Crystal record: Cd3In2GaP3Se3 (Cm)

Cd3In2GaP3Se3 was built from CdInPSe (R3m; itself a constructed crystal) by replacing 33.3% of the In by Ga in an ordered pattern.

HSE06: hybrid DFT (our DFT code), gave the structure
r2SCAN: meta-GGA DFT (our DFT code), relaxed for itself
r2SCAN+SOC: meta-GGA DFT (our DFT code), relaxed for itself

Computing times, on virtual CPUs of a shared AMD EPYC server
Method | k-points | One run
HSE06 (our DFT code) | 3×3×3 | 1.8 min on 2 CPUs
r2SCAN (our DFT code) | 4×4×4 | 2.3 min on 1 CPU
r2SCAN+SOC (our DFT code) | 4×4×4 | 2.8 min on 4 CPUs
rMS-RPBEl (VASP) | 4×4×4 | not given
HISS (our DFT code) | 3×3×3 | 2.1 min on 2 CPUs
One run is the wall time to compute the 12-atom cell from scratch, at fixed geometry with those k-points, plus any analysis of its bands, orbitals and charges, which differs between methods. Semilocal runs correct the energies, forces and stresses of HSE06 (our DFT code) and HISS (our DFT code) for a coarse k-mesh, and a single run's time leaves them out.

The formation energy's elemental references include orthorhombic P.

Monoclinic, Cm (No. 8), with a = 7.207 Å, b = 12.491 Å, c = 7.367 Å, β = 109.0°
P 4b (0.219, 0.3421, 0.633), 2a (0.195, 0, 0.632)
Se 2a (0.720, 0, 0.171), 4b (0.218, 0.1686, 0.149)
Cd 4b (0.333, 0.3384, 0.998), 2a (0.333, 0, 0.997)
Ga 2a (0.842, 0, 0.529)
In 4b (0.342, 0.1671, 0.527)

Property | Method and value
Band gap (eV) | HSE06 gives 1.39, r2SCAN gives 1.01, r2SCAN+SOC gives 0.94
Formation energy (eV/atom) | HSE06 gives −0.539, r2SCAN gives −0.555, r2SCAN+SOC gives −0.555
Volume per atom (Å³) | HSE06 gives 26.13, r2SCAN gives 26.05, r2SCAN+SOC gives 26.03
Harmonic-mean electron mass (m_e) | r2SCAN gives 0.081, r2SCAN+SOC gives 0.081
Harmonic-mean hole mass (m_e) | r2SCAN gives 0.19, r2SCAN+SOC gives 0.19

In HSE06 the gap is direct in this ordered cell. LDA in the program GPAW disagrees on the band gap, giving 0.32 eV. The hybrid HISS in our DFT code disagrees on the band gap, giving 1.87 eV.

At 0 K, HSE06 finds no imaginary vibration at the zone centre.